Relaxed structures from a DFT study of the Co vacancy at the basal ⟨a⟩ edge dislocation in Co (P63/mmc)

They can include metastable forms and reference structures, such as a clean host or a free molecule. Learned potentials proposed many of the starting structures, and made any amorphous part.

The defect in the dipole's cell (Co743, net moment 1234 μB), relaxed in RPBE with the first 502 atoms held:
743
Lattice="39.1538 0 0 0.0682 24.4975 2.1788 0 0 8.7151" pbc="T T T"
Co 9.427 5.296 0.511
Co 12.111 5.293 0.528
Co 6.728 5.303 0.561
Co 14.832 5.261 0.603
Co 19.924 0.987 0.742
Co 17.309 1.12 0.718
Co 14.694 1.227 0.691
Co 6.795 1.272 0.68
Co 9.428 1.291 0.673
Co 12.07 1.279 0.676
Co 25.227 4.828 0.71
Co 22.678 4.904 0.705
Co 20.113 5.01 0.694
Co 17.511 5.135 0.667
Co 25.126 0.775 0.777
Co 22.529 0.862 0.76
Co 5.88 9.446 0.857
Co 10.704 9.447 0.927
Co 8.297 9.457 0.914
Co 13.114 9.45 0.887
Co 8.098 3.301 1.234
Co 10.758 3.294 1.22
Co 16.056 3.208 1.316
Co 13.414 3.287 1.257
Co 24.245 15.09 1.342
Co 23.881 2.838 1.432
Co 21.295 2.939 1.408
Co 18.688 3.068 1.37
Co 24.046 6.899 1.417
Co 21.556 6.989 1.432
Co 24.162 10.996 1.392
Co 21.711 11.099 1.433
Co 21.816 15.221 1.413
Co 19.091 7.109 1.463
Co 16.668 7.256 1.538
Co 19.27 11.233 1.478
Co 16.831 11.371 1.524
Co 19.377 15.364 1.459
Co 2.073 15.455 1.482
Co 4.541 15.55 1.504
Co 16.923 15.485 1.489
Co 7.018 15.61 1.521
Co 9.498 15.634 1.53
Co 11.977 15.621 1.527
Co 14.454 15.571 1.511
Co 7.053 11.51 1.598
Co 9.497 11.519 1.625
Co 11.937 11.513 1.614
Co 14.385 11.471 1.573
Co 7.105 7.394 1.748
Co 14.284 7.38 1.679
Co 9.499 7.357 1.81
Co 11.901 7.366 1.789
Co 29.078 17.145 2.542
Co 26.68 17.123 2.584
Co 31.478 17.118 2.581
Co 8.084 5.301 2.708
Co 10.768 5.293 2.689
Co 13.466 5.29 2.739
Co 26.629 12.991 2.748
Co 24.3 17.139 2.715
Co 33.857 17.119 2.71
Co 16.184 5.202 2.819
Co 24.104 8.946 2.848
Co 24.179 13.047 2.793
Co 21.736 13.16 2.842
Co 21.909 17.282 2.842
Co 36.248 17.255 2.838
Co 23.828 0.813 2.948
Co 21.228 0.921 2.93
Co 18.617 1.054 2.909
Co 5.487 1.244 2.867
Co 16.001 1.18 2.883
Co 8.109 1.286 2.854
Co 10.75 1.288 2.852
Co 13.384 1.26 2.861
Co 23.953 4.862 2.887
Co 21.398 4.954 2.88
Co 18.818 5.07 2.862
Co 21.639 9.041 2.872
Co 19.189 9.169 2.905
Co 19.297 13.301 2.887
Co 16.854 13.429 2.932
Co 19.474 17.422 2.902
Co 38.682 17.392 2.898
Co 2 17.507 2.923
Co 17 17.535 2.927
Co 4.494 17.596 2.936
Co 14.507 17.618 2.94
Co 6.996 17.656 2.944
Co 9.501 17.681 2.947
Co 12.005 17.668 2.946
Co 1.774 21.559 2.94
Co 17.234 21.588 2.938
Co 4.356 21.657 2.92
Co 6.929 21.723 2.91
Co 12.077 21.736 2.91
Co 14.652 21.68 2.919
Co 9.502 21.751 2.907
Co 26.424 0.747 2.964
Co 16.754 9.315 2.956
Co 14.325 9.43 3.032
Co 4.591 13.5 2.958
Co 14.402 13.522 2.971
Co 7.047 13.562 2.987
Co 9.499 13.581 2.998
Co 11.949 13.57 2.994
Co 22.46 21.324 3.022
Co 35.703 21.3 3.024
Co 38.328 21.434 2.974
Co 19.834 21.465 2.972
Co 9.501 9.449 3.107
Co 7.091 9.462 3.068
Co 11.908 9.45 3.091
Co 25.101 21.222 3.082
Co 27.752 21.205 3.129
Co 30.413 21.201 3.13
Co 33.064 21.208 3.083
Co 6.774 3.299 3.437
Co 9.428 3.297 3.399
Co 12.088 3.293 3.412
Co 27.871 15.05 3.433
Co 17.375 3.14 3.523
Co 14.736 3.26 3.465
Co 25.459 15.054 3.483
Co 25.169 2.801 3.617
Co 22.59 2.884 3.6
Co 19.995 3.001 3.57
Co 22.799 6.94 3.602
Co 20.319 7.046 3.622
Co 22.936 11.042 3.591
Co 25.389 10.961 3.555
Co 20.49 11.164 3.634
Co 23.031 15.149 3.56
Co 20.598 15.294 3.617
Co 3.142 19.59 3.646
Co 15.861 19.616 3.647
Co 5.689 19.667 3.643
Co 8.231 19.712 3.642
Co 10.772 19.718 3.642
Co 13.314 19.685 3.644
Co 21.213 23.411 3.63
Co 18.601 23.545 3.607
Co 3.012 23.633 3.595
Co 5.606 23.722 3.579
Co 13.402 23.739 3.573
Co 15.998 23.662 3.589
Co 8.2 23.768 3.565
Co 10.802 23.773 3.561
Co 17.873 7.18 3.671
Co 18.051 11.304 3.68
Co 15.61 11.429 3.727
Co 18.152 15.428 3.654
Co 3.305 15.506 3.672
Co 15.69 15.533 3.68
Co 5.779 15.585 3.692
Co 8.258 15.627 3.706
Co 10.738 15.632 3.709
Co 13.216 15.601 3.699
Co 34.491 19.244 3.732
Co 23.664 19.266 3.73
Co 21.01 19.397 3.677
Co 37.147 19.369 3.677
Co 0.583 19.487 3.654
Co 18.421 19.517 3.656
Co 26.449 23.228 3.676
Co 29.087 23.209 3.681
Co 23.829 23.294 3.657
Co 15.473 7.331 3.782
Co 5.828 11.487 3.755
Co 8.277 11.519 3.794
Co 10.717 11.517 3.803
Co 13.16 11.499 3.775
Co 26.388 19.205 3.81
Co 29.078 19.205 3.846
Co 31.767 19.197 3.812
Co 13.095 7.382 3.925
Co 8.299 7.373 3.97
Co 10.701 7.354 3.988
Co 27.876 17.14 4.731
Co 30.28 17.137 4.73
Co 25.489 17.111 4.819
Co 32.668 17.101 4.815
Co 6.728 5.302 4.919
Co 9.427 5.296 4.868
Co 12.111 5.294 4.886
Co 25.404 13.011 4.948
Co 14.694 1.227 5.049
Co 6.795 1.272 5.037
Co 9.428 1.291 5.031
Co 12.07 1.279 5.034
Co 17.511 5.135 5.024
Co 14.831 5.261 4.96
Co 25.342 8.911 5.017
Co 22.87 8.989 5.038
Co 22.956 13.097 4.997
Co 20.517 13.23 5.044
Co 23.109 17.205 4.966
Co 35.048 17.182 4.961
Co 25.126 0.775 5.135
Co 22.529 0.862 5.118
Co 19.924 0.987 5.099
Co 17.309 1.12 5.075
Co 25.227 4.828 5.067
Co 22.678 4.904 5.063
Co 20.113 5.01 5.052
Co 20.412 9.102 5.065
Co 17.97 9.241 5.106
Co 18.077 13.368 5.088
Co 15.628 13.481 5.131
Co 37.459 17.326 5.054
Co 20.697 17.355 5.057
Co 0.76 17.452 5.092
Co 18.241 17.482 5.096
Co 3.245 17.555 5.109
Co 5.744 17.63 5.119
Co 13.257 17.647 5.123
Co 15.755 17.58 5.113
Co 8.248 17.673 5.125
Co 10.753 17.679 5.126
Co 0.477 21.499 5.134
Co 18.531 21.53 5.132
Co 3.067 21.612 5.108
Co 15.941 21.639 5.106
Co 5.642 21.695 5.093
Co 8.215 21.742 5.087
Co 10.789 21.749 5.087
Co 13.364 21.713 5.092
Co 5.88 9.446 5.214
Co 15.539 9.382 5.171
Co 13.114 9.45 5.245
Co 5.819 13.536 5.153
Co 8.274 13.576 5.174
Co 10.724 13.579 5.176
Co 13.175 13.552 5.164
Co 34.384 21.243 5.232
Co 23.78 21.263 5.231
Co 21.144 21.395 5.174
Co 37.018 21.367 5.176
Co 10.704 9.447 5.285
Co 8.297 9.457 5.272
Co 26.425 21.207 5.288
Co 29.083 21.204 5.315
Co 31.741 21.198 5.289
Co 8.099 3.301 5.591
Co 10.759 3.294 5.577
Co 13.414 3.287 5.615
Co 26.667 15.046 5.632
Co 29.075 15.052 5.604
Co 18.688 3.068 5.727
Co 16.056 3.208 5.674
Co 24.162 10.996 5.749
Co 24.245 15.089 5.7
Co 6.902 23.75 5.75
Co 9.5 23.775 5.739
Co 12.103 23.761 5.744
Co 23.881 2.838 5.789
Co 21.295 2.939 5.766
Co 24.046 6.899 5.774
Co 21.556 6.989 5.789
Co 19.091 7.109 5.82
Co 21.711 11.099 5.791
Co 19.27 11.233 5.835
Co 21.816 15.221 5.771
Co 19.377 15.364 5.816
Co 2.073 15.455 5.839
Co 16.923 15.485 5.847
Co 38.447 19.429 5.842
Co 1.865 19.542 5.828
Co 19.71 19.459 5.843
Co 4.416 19.633 5.823
Co 17.138 19.57 5.829
Co 6.96 19.694 5.821
Co 9.501 19.72 5.82
Co 12.043 19.706 5.822
Co 14.587 19.655 5.824
Co 22.522 23.348 5.822
Co 25.137 23.254 5.847
Co 19.906 23.478 5.797
Co 17.298 23.608 5.777
Co 4.309 23.683 5.766
Co 14.7 23.706 5.76
Co 16.668 7.256 5.895
Co 16.831 11.371 5.882
Co 14.385 11.471 5.93
Co 4.541 15.55 5.861
Co 7.018 15.61 5.879
Co 9.498 15.634 5.888
Co 11.977 15.621 5.884
Co 14.454 15.571 5.869
Co 22.325 19.331 5.877
Co 35.831 19.305 5.878
Co 27.766 23.214 5.859
Co 14.284 7.38 6.036
Co 7.053 11.51 5.956
Co 9.497 11.519 5.982
Co 11.937 11.513 5.972
Co 25.026 19.218 5.951
Co 27.737 19.205 6.015
Co 30.42 19.202 6.016
Co 33.129 19.204 5.953
Co 7.105 7.393 6.106
Co 11.901 7.366 6.147
Co 9.498 7.357 6.167
Co 26.68 17.123 6.941
Co 29.078 17.146 6.9
Co 31.477 17.117 6.939
Co 10.768 5.293 7.047
Co 8.084 5.301 7.065
Co 13.467 5.29 7.097
Co 26.629 12.991 7.106
Co 24.3 17.137 7.073
Co 33.857 17.12 7.067
Co 5.487 1.244 7.225
Co 16.001 1.18 7.24
Co 8.109 1.286 7.211
Co 10.75 1.288 7.21
Co 13.385 1.26 7.218
Co 23.953 4.862 7.244
Co 21.398 4.954 7.237
Co 18.818 5.07 7.22
Co 16.184 5.202 7.176
Co 24.104 8.946 7.205
Co 21.639 9.041 7.229
Co 24.179 13.047 7.151
Co 21.736 13.16 7.199
Co 19.297 13.3 7.245
Co 21.909 17.282 7.2
Co 36.248 17.255 7.195
Co 26.424 0.747 7.322
Co 23.828 0.813 7.305
Co 21.228 0.921 7.288
Co 18.617 1.054 7.266
Co 19.189 9.169 7.262
Co 16.754 9.314 7.314
Co 16.854 13.429 7.289
Co 4.591 13.5 7.315
Co 14.402 13.522 7.328
Co 7.047 13.562 7.345
Co 19.474 17.422 7.259
Co 38.682 17.392 7.256
Co 2 17.507 7.28
Co 17.001 17.535 7.285
Co 4.494 17.596 7.293
Co 14.507 17.618 7.297
Co 6.996 17.656 7.302
Co 9.501 17.681 7.305
Co 12.005 17.668 7.304
Co 38.328 21.434 7.332
Co 19.834 21.465 7.33
Co 1.774 21.558 7.298
Co 17.234 21.588 7.296
Co 4.356 21.658 7.278
Co 6.929 21.723 7.268
Co 12.077 21.736 7.267
Co 14.652 21.68 7.276
Co 9.502 21.751 7.265
Co 14.325 9.43 7.389
Co 7.091 9.461 7.426
Co 11.908 9.45 7.449
Co 9.499 13.581 7.356
Co 11.949 13.57 7.351
Co 25.101 21.222 7.439
Co 33.064 21.208 7.441
Co 22.461 21.324 7.38
Co 35.703 21.3 7.382
Co 9.501 9.449 7.464
Co 27.753 21.205 7.486
Co 30.413 21.201 7.487
Co 6.773 3.299 7.794
Co 9.428 3.296 7.756
Co 12.088 3.293 7.769
Co 14.736 3.26 7.823
Co 25.459 15.055 7.841
Co 27.871 15.051 7.79
Co 19.995 3.001 7.927
Co 17.375 3.14 7.881
Co 22.936 11.042 7.948
Co 25.389 10.961 7.912
Co 23.031 15.149 7.917
Co 5.605 23.722 7.937
Co 13.402 23.739 7.93
Co 15.998 23.662 7.947
Co 8.2 23.768 7.922
Co 10.802 23.773 7.919
Co 25.169 2.801 7.975
Co 22.59 2.884 7.958
Co 22.799 6.94 7.959
Co 20.319 7.046 7.98
Co 17.873 7.18 8.028
Co 20.49 11.164 7.992
Co 18.051 11.304 8.037
Co 20.598 15.294 7.975
Co 18.152 15.428 8.011
Co 3.305 15.506 8.03
Co 15.69 15.532 8.037
Co 5.779 15.585 8.049
Co 21.01 19.397 8.035
Co 37.147 19.368 8.035
Co 0.583 19.487 8.012
Co 18.421 19.517 8.013
Co 3.142 19.59 8.003
Co 15.861 19.616 8.005
Co 5.689 19.667 8
Co 8.231 19.712 7.999
Co 10.772 19.718 8
Co 13.314 19.685 8.001
Co 26.449 23.228 8.033
Co 29.087 23.209 8.039
Co 23.829 23.294 8.014
Co 21.214 23.411 7.987
Co 18.601 23.545 7.965
Co 3.012 23.633 7.953
Co 15.473 7.33 8.139
Co 15.61 11.429 8.085
Co 5.828 11.487 8.112
Co 13.16 11.5 8.132
Co 8.258 15.627 8.063
Co 10.738 15.632 8.067
Co 13.216 15.601 8.056
Co 34.491 19.245 8.09
Co 23.664 19.265 8.088
Co 8.276 11.519 8.152
Co 10.717 11.517 8.16
Co 26.389 19.205 8.168
Co 29.079 19.205 8.204
Co 31.768 19.196 8.169
Co 8.298 7.372 8.327
Co 10.701 7.354 8.346
Co 13.095 7.382 8.282
Co 27.876 17.14 9.089
Co 30.281 17.137 9.088
Co 25.489 17.112 9.176
Co 32.668 17.101 9.172
Co 25.404 13.012 9.306
Co 23.109 17.205 9.323
Co 35.048 17.182 9.318
Co 25.342 8.911 9.374
Co 22.87 8.989 9.395
Co 20.412 9.102 9.423
Co 22.956 13.097 9.354
Co 20.517 13.23 9.401
Co 18.077 13.368 9.446
Co 37.459 17.326 9.411
Co 20.697 17.355 9.415
Co 0.76 17.452 9.449
Co 5.642 21.695 9.45
Co 8.215 21.742 9.444
Co 10.789 21.749 9.444
Co 13.364 21.713 9.449
Co 17.97 9.241 9.464
Co 15.539 9.382 9.529
Co 5.819 13.536 9.511
Co 15.628 13.481 9.489
Co 8.274 13.576 9.531
Co 10.724 13.579 9.534
Co 13.175 13.551 9.521
Co 18.241 17.482 9.453
Co 3.245 17.555 9.466
Co 5.744 17.63 9.477
Co 13.257 17.647 9.48
Co 15.755 17.58 9.471
Co 8.248 17.673 9.482
Co 10.753 17.679 9.484
Co 21.144 21.395 9.532
Co 37.018 21.367 9.533
Co 0.477 21.499 9.492
Co 18.531 21.53 9.49
Co 3.066 21.612 9.465
Co 15.941 21.639 9.463
Co 26.425 21.207 9.645
Co 31.741 21.198 9.647
Co 34.384 21.243 9.589
Co 23.78 21.263 9.588
Co 29.083 21.204 9.672
Co 26.667 15.047 9.99
Co 29.075 15.052 9.961
Co 17.298 23.608 10.134
Co 4.309 23.683 10.124
Co 6.902 23.75 10.108
Co 14.7 23.706 10.117
Co 9.5 23.776 10.097
Co 12.103 23.761 10.102
Co 22.325 19.33 10.234
Co 35.831 19.305 10.236
Co 38.447 19.429 10.2
Co 1.865 19.542 10.185
Co 19.71 19.459 10.2
Co 4.416 19.632 10.18
Co 17.138 19.57 10.187
Co 6.96 19.694 10.178
Co 9.501 19.72 10.178
Co 12.043 19.706 10.179
Co 14.587 19.655 10.181
Co 27.766 23.214 10.216
Co 22.522 23.348 10.18
Co 25.137 23.254 10.204
Co 19.906 23.478 10.154
Co 25.026 19.219 10.308
Co 33.129 19.204 10.31
Co 27.738 19.205 10.373
Co 30.42 19.201 10.373
Co 4.01 5.227 0.641
Co 38.113 0.959 0.747
Co 1.568 1.085 0.726
Co 4.18 1.202 0.701
Co 27.773 4.786 0.712
Co 30.318 4.782 0.713
Co 32.862 4.821 0.71
Co 35.403 4.915 0.683
Co 37.949 4.986 0.703
Co 1.374 5.1 0.687
Co 27.725 0.731 0.791
Co 30.328 0.727 0.792
Co 32.926 0.767 0.778
Co 35.516 0.839 0.764
Co 2.814 3.167 1.345
Co 5.451 3.278 1.287
Co 29.034 2.749 1.446
Co 26.458 2.774 1.442
Co 31.61 2.765 1.445
Co 34.187 2.837 1.435
Co 36.749 2.927 1.419
Co 0.194 3.031 1.392
Co 26.549 6.84 1.408
Co 29.058 6.818 1.403
Co 31.563 6.833 1.407
Co 34.082 6.884 1.396
Co 36.537 6.966 1.423
Co 26.616 10.936 1.364
Co 29.068 10.918 1.355
Co 31.52 10.932 1.361
Co 33.979 10.963 1.382
Co 36.421 11.058 1.422
Co 36.335 15.195 1.408
Co 39.025 7.077 1.455
Co 2.317 7.209 1.496
Co 38.87 11.202 1.466
Co 2.158 11.333 1.507
Co 38.774 15.331 1.452
Co 4.722 7.352 1.609
Co 4.602 11.448 1.552
Co 29.071 12.98 2.728
Co 31.512 12.981 2.746
Co 2.682 5.164 2.847
Co 5.364 5.279 2.782
Co 26.582 8.886 2.83
Co 29.062 8.864 2.822
Co 31.543 8.879 2.826
Co 34.022 8.929 2.84
Co 33.962 13.025 2.786
Co 36.408 13.129 2.833
Co 34.22 0.8 2.947
Co 36.814 0.898 2.932
Co 0.263 1.021 2.916
Co 2.874 1.147 2.893
Co 26.501 4.803 2.89
Co 29.045 4.779 2.89
Co 31.588 4.796 2.889
Co 34.131 4.849 2.888
Co 36.67 4.933 2.887
Co 0.079 5.041 2.876
Co 36.484 9.018 2.864
Co 38.94 9.134 2.895
Co 2.23 9.269 2.935
Co 38.848 13.267 2.879
Co 2.138 13.396 2.919
Co 29.026 0.724 2.973
Co 31.628 0.74 2.966
Co 4.663 9.402 2.998
Co 30.279 15.047 3.431
Co 1.502 3.1 3.549
Co 4.132 3.231 3.495
Co 27.842 10.923 3.536
Co 30.292 10.919 3.535
Co 32.746 10.945 3.55
Co 32.692 15.04 3.481
Co 27.746 2.756 3.624
Co 30.321 2.752 3.625
Co 32.895 2.793 3.622
Co 35.466 2.863 3.615
Co 38.049 2.973 3.587
Co 27.803 6.824 3.585
Co 30.312 6.821 3.584
Co 25.297 6.865 3.59
Co 32.818 6.856 3.584
Co 35.307 6.923 3.601
Co 37.784 7.02 3.624
Co 1.098 7.141 3.65
Co 35.2 11.023 3.586
Co 37.649 11.131 3.625
Co 35.12 15.122 3.554
Co 37.552 15.263 3.611
Co 0.844 15.396 3.647
Co 36.955 23.383 3.636
Co 0.41 23.513 3.613
Co 3.525 7.282 3.724
Co 0.938 11.265 3.665
Co 3.379 11.395 3.708
Co 31.727 23.221 3.677
Co 34.342 23.275 3.661
Co 5.913 7.395 3.862
Co 27.851 12.982 4.912
Co 30.291 12.979 4.911
Co 32.739 12.994 4.945
Co 1.375 5.101 5.043
Co 4.009 5.226 5
Co 27.822 8.87 5.004
Co 30.301 8.867 5.001
Co 32.781 8.901 5.01
Co 35.254 8.969 5.034
Co 35.187 13.072 4.992
Co 37.626 13.197 5.036
Co 27.725 0.731 5.149
Co 32.928 0.768 5.137
Co 35.515 0.844 5.121
Co 38.112 0.96 5.105
Co 1.567 1.085 5.084
Co 4.18 1.202 5.058
Co 27.773 4.787 5.07
Co 30.315 4.784 5.069
Co 32.858 4.821 5.068
Co 35.399 4.891 5.071
Co 37.949 4.986 5.06
Co 37.714 9.071 5.057
Co 1.01 9.199 5.091
Co 3.447 9.338 5.143
Co 0.915 13.333 5.078
Co 3.363 13.452 5.117
Co 30.329 0.727 5.15
Co 5.451 3.278 5.644
Co 31.483 15.036 5.63
Co 0.197 3.035 5.748
Co 2.814 3.168 5.702
Co 26.616 10.936 5.722
Co 29.067 10.917 5.713
Co 31.517 10.928 5.717
Co 33.905 15.072 5.694
Co 29.034 2.75 5.804
Co 26.458 2.774 5.8
Co 31.606 2.768 5.802
Co 34.179 2.841 5.805
Co 36.755 2.925 5.785
Co 26.549 6.84 5.766
Co 29.057 6.818 5.765
Co 31.562 6.835 5.763
Co 34.062 6.888 5.79
Co 36.536 6.968 5.818
Co 39.023 7.077 5.81
Co 33.973 10.966 5.75
Co 36.426 11.064 5.787
Co 38.872 11.198 5.822
Co 36.335 15.194 5.764
Co 38.773 15.331 5.81
Co 35.649 23.327 5.827
Co 38.26 23.448 5.803
Co 1.712 23.575 5.783
Co 2.316 7.21 5.859
Co 2.158 11.332 5.865
Co 4.602 11.448 5.91
Co 30.409 23.21 5.859
Co 33.037 23.242 5.851
Co 4.722 7.352 5.966
Co 5.364 5.279 7.139
Co 29.071 12.98 7.086
Co 31.514 12.978 7.104
Co 33.961 13.031 7.146
Co 2.873 1.148 7.25
Co 26.501 4.803 7.248
Co 29.048 4.78 7.249
Co 31.59 4.799 7.248
Co 0.08 5.042 7.234
Co 2.679 5.164 7.206
Co 26.582 8.886 7.188
Co 29.065 8.864 7.181
Co 31.546 8.879 7.184
Co 34.042 8.906 7.209
Co 36.471 9.002 7.23
Co 36.408 13.136 7.193
Co 38.847 13.265 7.237
Co 29.028 0.725 7.33
Co 31.631 0.744 7.324
Co 34.22 0.796 7.307
Co 36.815 0.894 7.291
Co 0.261 1.024 7.274
Co 34.156 4.886 7.26
Co 36.655 4.949 7.253
Co 38.937 9.133 7.252
Co 2.226 9.268 7.294
Co 2.138 13.395 7.276
Co 4.663 9.402 7.356
Co 30.278 15.046 7.789
Co 32.691 15.041 7.838
Co 38.044 2.982 7.942
Co 1.501 3.1 7.906
Co 4.131 3.231 7.853
Co 27.805 6.824 7.942
Co 30.321 6.822 7.942
Co 25.298 6.865 7.948
Co 32.846 6.857 7.94
Co 27.843 10.923 7.894
Co 30.294 10.918 7.892
Co 32.751 10.934 7.905
Co 35.201 11.049 7.941
Co 35.119 15.126 7.912
Co 27.746 2.756 7.981
Co 30.323 2.755 7.982
Co 32.902 2.807 7.975
Co 35.468 2.841 7.968
Co 37.744 7.019 7.973
Co 1.081 7.141 8.008
Co 37.646 11.124 7.98
Co 0.937 11.264 8.022
Co 37.553 15.264 7.969
Co 0.845 15.395 8.004
Co 31.727 23.222 8.035
Co 34.343 23.276 8.018
Co 36.954 23.383 7.992
Co 0.41 23.513 7.971
Co 3.521 7.282 8.08
Co 3.378 11.395 8.066
Co 5.91 7.395 8.219
Co 27.85 12.982 9.27
Co 30.291 12.979 9.269
Co 32.738 12.995 9.301
Co 35.186 13.076 9.35
Co 27.822 8.871 9.361
Co 30.304 8.868 9.36
Co 32.785 8.897 9.368
Co 35.258 8.936 9.36
Co 37.714 9.072 9.414
Co 37.627 13.197 9.393
Co 0.915 13.333 9.435
Co 1.009 9.201 9.451
Co 3.447 9.339 9.499
Co 3.364 13.452 9.475
Co 31.483 15.037 9.987
Co 33.904 15.071 10.052
Co 1.711 23.576 10.14
Co 30.41 23.211 10.216
Co 33.036 23.24 10.208
Co 35.649 23.324 10.184
Co 38.261 23.446 10.161
